Relaxed structures: I4/mcm Mo2B(211) on Pnma NiSi(011)

3 cells of Mo2B(211) on 3 of NiSi(011), with [11-3] along [11-1]; the film is strained by +3.2% and −3.2% in the plane and +0.0% along its normal. The learned potential PET-MAD placed the film on the substrate, for up to three pairs of terminations. DFT then relaxed up to 6 Å on each side of the interface, with the rest of the substrate held and the rest of the film rigid, and the same atoms of each slab alone.

The interface (36 B, 72 Mo, 60 Ni and 60 Si atoms), relaxed in r2SCAN+rVV10:
228
Lattice="5.109 6.486 0 -10.218 6.486 0 0 0 40.32" pbc="T T F"
Si 0.875 1.439 7.231
Si -3.428 4.678 7.222
Si 1.681 4.678 7.222
Si -4.234 7.925 7.231
Si 0.875 7.925 7.231
Si -3.428 11.164 7.222
Ni -5.11 3.39 7.953
Ni -0.001 3.39 7.953
Ni -7.664 6.631 7.954
Ni -2.555 6.631 7.954
Ni 2.554 6.631 7.954
Ni -5.11 9.876 7.953
Ni -2.623 2.756 8.2
Ni -5.039 5.998 8.193
Ni 0.07 5.998 8.193
Ni -7.732 9.242 8.2
Ni -2.623 9.242 8.2
Ni -5.039 12.484 8.193
Si -0.932 1.446 8.876
Si -6.731 4.692 8.873
Si -1.622 4.692 8.873
Si 3.487 4.692 8.873
Si -6.041 7.932 8.876
Si -0.932 7.932 8.876
Si -4.172 2.918 9.938
Si 0.937 2.918 9.938
Si -8.6 6.159 9.937
Si -3.492 6.159 9.937
Si 1.617 6.159 9.937
Si -4.172 9.404 9.938
Ni -2.502 1.607 10.671
Ni -5.161 4.851 10.672
Ni -0.052 4.851 10.672
Ni -7.611 8.094 10.671
Ni -2.502 8.094 10.671
Ni -5.161 11.337 10.672
Ni 0.027 1.036 10.998
Ni -2.58 4.28 11.002
Ni 2.529 4.28 11.002
Ni -5.082 7.522 10.998
Ni 0.027 7.522 10.998
Ni -2.58 10.766 11.002
Si -0.921 2.966 11.783
Si -6.741 6.21 11.781
Si -1.632 6.21 11.781
Si 3.477 6.21 11.781
Si -6.03 9.451 11.783
Si -0.921 9.451 11.783
Si -4.195 4.574 12.724
Si 0.914 4.574 12.724
Si -8.578 7.817 12.724
Si -3.469 7.817 12.724
Si 1.64 7.817 12.724
Si -4.195 11.06 12.724
Ni -0.041 0.033 13.5
Ni -2.513 3.276 13.5
Ni -5.15 6.519 13.5
Ni -0.041 6.519 13.5
Ni -7.622 9.762 13.5
Ni -2.513 9.762 13.5
Ni 0.041 2.69 13.851
Ni -7.704 5.933 13.851
Ni -2.595 5.933 13.851
Ni 2.513 5.933 13.851
Ni -5.068 9.176 13.851
Ni 0.041 9.176 13.851
Si -1.64 1.392 14.627
Si -6.023 4.635 14.627
Si -0.914 4.635 14.627
Si -6.749 7.878 14.627
Si -1.64 7.878 14.627
Si -6.023 11.121 14.627
Si -3.49 3.005 15.563
Si 1.621 2.985 15.595
Si 0.894 6.223 15.586
Si -9.326 6.273 15.599
Si -4.207 6.285 15.578
Si -3.5 9.556 15.581
Ni -2.555 4.948 16.346
Ni 2.582 4.915 16.346
Ni -7.607 4.986 16.338
Ni -0.057 8.19 16.33
Ni -0.069 1.716 16.407
Ni -5.127 8.239 16.426
Ni 2.487 7.567 16.644
Ni -5.041 4.383 16.701
Ni -0.004 4.38 16.722
Ni -7.657 7.598 16.674
Ni -2.63 7.653 16.672
Ni -5.075 10.906 16.797
Si -1.765 3.073 17.472
Si -5.875 6.335 17.517
Si -1.05 6.307 17.451
Si -1.629 9.588 17.458
Si 4.091 6.289 17.615
Si -6.734 9.554 17.602
Si 0.948 1.217 18.426
Si 1.599 4.58 18.43
Si 0.971 7.876 18.359
Si -3.382 11.324 18.434
Si -3.501 4.717 18.524
Si -4.034 8.105 18.532
Ni -0.093 3.157 18.985
Ni -5.123 3.329 19.134
Ni -7.44 6.71 19.077
Ni -0.058 5.82 19.368
Ni 2.421 6.492 19.387
Ni -2.604 6.599 19.449
Ni -4.83 10.125 19.528
Ni -2.649 2.708 19.619
Ni -2.447 9.383 19.574
Ni -8.017 9.233 19.719
Ni -4.996 6.3 19.803
Si -0.891 1.172 19.899
Si -0.8 7.807 19.957
Si -6.057 8.359 19.967
Si 3.457 4.642 20.16
Si -6.643 4.853 20.25
Ni -9.386 6.02 20.497
Si -1.132 4.223 20.569
B -3.6 6.302 21.4
B -1.918 2.135 21.536
Mo 1.201 4.919 21.519
B -5.205 10.779 21.497
Mo -7.314 7.117 21.626
Mo -0.525 9.406 21.725
Mo -4.481 8.389 21.818
Mo 0.413 2.112 21.881
Mo -3.151 4.15 21.957
Mo 3.786 6.343 21.996
Mo -1.351 6.381 21.96
Mo -3.057 10.677 22.079
Mo 1.337 7.63 22.344
Mo -7.142 9.764 22.368
Mo -5.46 5.541 22.475
B -0.685 4.213 22.632
B -9.221 6.358 22.599
B -2.325 8.591 22.728
B 0.267 5.755 23.487
B -8.272 7.946 23.539
B -1.472 10.12 23.648
Mo -1.76 2.307 23.766
Mo -3.406 6.649 23.753
Mo -5.176 10.944 23.794
Mo 0.9 3.55 24.14
Mo -5.953 7.964 24.133
Mo -4.284 3.619 24.206
Mo 2.516 5.747 24.155
Mo -7.613 5.767 24.198
Mo -0.768 7.873 24.18
Mo 0.064 0.601 24.576
Mo -1.638 4.918 24.571
Mo -3.355 9.241 24.621
B 1.456 7.843 24.718
B -7.07 10.002 24.744
B -5.322 5.766 24.786
B -2.662 3.103 25.796
B 4.133 5.277 25.8
B -4.388 7.37 25.754
Mo 0.365 6.012 25.945
Mo -8.146 8.194 25.957
Mo -1.341 10.359 25.979
Mo 3.016 7.343 26.344
Mo -0.416 3.012 26.382
Mo -3.782 5.164 26.368
Mo -2.128 7.347 26.384
Mo -5.499 9.483 26.358
Mo -3.84 11.667 26.39
Mo 2.238 4.349 26.752
Mo -6.277 6.511 26.752
Mo 0.535 8.673 26.752
B 0.138 0.714 26.925
B -1.565 5.038 26.925
B -3.268 9.362 26.925
B 1.204 2.584 28.028
B -7.311 4.746 28.028
B -0.499 6.908 28.028
Mo -2.599 3.273 28.2
Mo 4.213 5.435 28.2
Mo -4.302 7.597 28.2
Mo -5.05 4.552 28.588
Mo 0.046 4.609 28.554
Mo 1.762 6.715 28.588
Mo -8.468 6.771 28.554
Mo -6.753 8.877 28.588
Mo -1.656 8.933 28.554
Mo -0.724 1.619 28.888
Mo -2.427 5.943 28.888
Mo -4.13 10.267 28.888
B 2.259 4.334 29.049
B -6.255 6.496 29.049
B 0.556 8.658 29.049
B -3.356 4.318 30.294
B 3.456 6.48 30.294
B -5.059 8.642 30.294
Mo 1.214 2.685 30.451
Mo -7.301 4.847 30.451
Mo -0.489 7.009 30.451
Mo -1.137 3.959 30.823
Mo -4.702 6.194 30.775
Mo -2.84 8.283 30.823
Mo 2.11 8.356 30.775
Mo -6.405 10.518 30.775
Mo -4.543 12.607 30.823
Mo 1.461 5.389 30.994
Mo -7.054 7.551 30.994
Mo -0.242 9.713 30.994
B -0.766 1.523 31.177
B -2.469 5.846 31.177
B -4.172 10.171 31.177
Mo -3.422 4.197 32.621
Mo 3.389 6.359 32.621
Mo -5.125 8.521 32.621
B 0.531 3.89 32.698
B -7.984 6.052 32.698
B -1.172 8.214 32.698
Mo 0.866 1.401 32.816
Mo -0.837 5.725 32.816
Mo -2.54 10.049 32.816
Mo -1.428 2.678 33.032
Mo -5.803 5.585 32.968
Mo -3.131 7.002 33.032
Mo 1.009 7.747 32.968
Mo -7.505 9.909 32.968
Mo -4.834 11.326 33.032
B 1.4 5.393 33.237
B -7.115 7.555 33.237
B -0.303 9.717 33.237

The strained slab of I4/mcm Mo2B(211) alone (36 B and 72 Mo atoms), relaxed in r2SCAN+rVV10:
108
Lattice="5.109 6.486 0 -10.218 6.486 0 0 0 25.6" pbc="T T F"
B -1.921 2.264 6.987
B -3.624 6.588 6.987
B -5.327 10.912 6.987
Mo 0.945 4.963 7.212
Mo -7.57 7.125 7.212
Mo -0.758 9.287 7.212
Mo -3.213 4.224 7.306
Mo 3.599 6.386 7.306
Mo -4.916 8.548 7.306
Mo 0.332 1.897 7.431
Mo -1.371 6.221 7.431
Mo -3.074 10.544 7.431
B -1.013 3.738 7.481
B -2.716 8.062 7.481
B -4.419 12.386 7.481
Mo -5.582 5.615 7.625
Mo 1.23 7.777 7.625
Mo -7.285 9.939 7.625
B 0.28 6.099 9.066
B -8.235 8.261 9.067
B -1.423 10.423 9.067
Mo -1.915 2.3 9.246
Mo -3.618 6.624 9.246
Mo -5.321 10.948 9.246
Mo 0.678 3.675 9.435
Mo -7.836 5.837 9.435
Mo -1.025 7.999 9.435
Mo -4.308 3.626 9.498
Mo 2.504 5.788 9.498
Mo -6.011 7.95 9.498
Mo 0.014 0.629 9.823
Mo -1.689 4.953 9.823
Mo -3.392 9.277 9.823
B -5.606 5.542 9.967
B 1.206 7.704 9.967
B -7.309 9.866 9.967
B -2.739 3.277 11.202
B 4.073 5.439 11.202
B -4.442 7.601 11.202
Mo 0.242 6.04 11.347
Mo -8.273 8.202 11.347
Mo -1.461 10.364 11.347
Mo -0.525 3.04 11.727
Mo -3.93 5.223 11.664
Mo -2.228 7.364 11.727
Mo 2.882 7.385 11.664
Mo -5.633 9.547 11.664
Mo -3.931 11.688 11.727
Mo 2.124 4.366 12.078
Mo -6.391 6.528 12.078
Mo 0.421 8.69 12.078
B 0.024 0.731 12.25
B -1.679 5.055 12.25
B -3.382 9.379 12.25
B 1.09 2.601 13.353
B -7.425 4.763 13.353
B -0.613 6.925 13.353
Mo -2.713 3.29 13.525
Mo 4.099 5.452 13.525
Mo -4.416 7.614 13.525
Mo -5.164 4.569 13.913
Mo -0.068 4.626 13.879
Mo 1.648 6.731 13.913
Mo -8.582 6.788 13.879
Mo -6.867 8.893 13.913
Mo -1.77 8.95 13.879
Mo -0.838 1.636 14.214
Mo -2.541 5.96 14.214
Mo -4.244 10.284 14.214
B 2.145 4.351 14.375
B -6.369 6.513 14.375
B 0.442 8.675 14.375
B -3.47 4.335 15.62
B 3.342 6.497 15.62
B -5.173 8.659 15.62
Mo 1.1 2.702 15.777
Mo -7.415 4.864 15.777
Mo -0.603 7.026 15.777
Mo -1.251 3.976 16.148
Mo -4.816 6.211 16.101
Mo -2.954 8.3 16.148
Mo 1.996 8.373 16.101
Mo -6.519 10.535 16.101
Mo -4.657 12.624 16.148
Mo 1.347 5.405 16.319
Mo -7.168 7.567 16.319
Mo -0.356 9.73 16.319
B -0.88 1.539 16.503
B -2.583 5.863 16.503
B -4.286 10.187 16.503
Mo -3.536 4.214 17.946
Mo 3.275 6.376 17.946
Mo -5.239 8.538 17.946
B 0.417 3.907 18.023
B -8.098 6.069 18.023
B -1.286 8.231 18.023
Mo 0.752 1.418 18.141
Mo -0.951 5.742 18.141
Mo -2.654 10.066 18.141
Mo 2.599 3.44 18.293
Mo -5.917 5.602 18.293
Mo 0.895 7.764 18.293
Mo -1.542 2.695 18.358
Mo -3.245 7.019 18.358
Mo -4.948 11.343 18.358
B 1.286 5.41 18.563
B -7.229 7.572 18.563
B -0.417 9.734 18.563
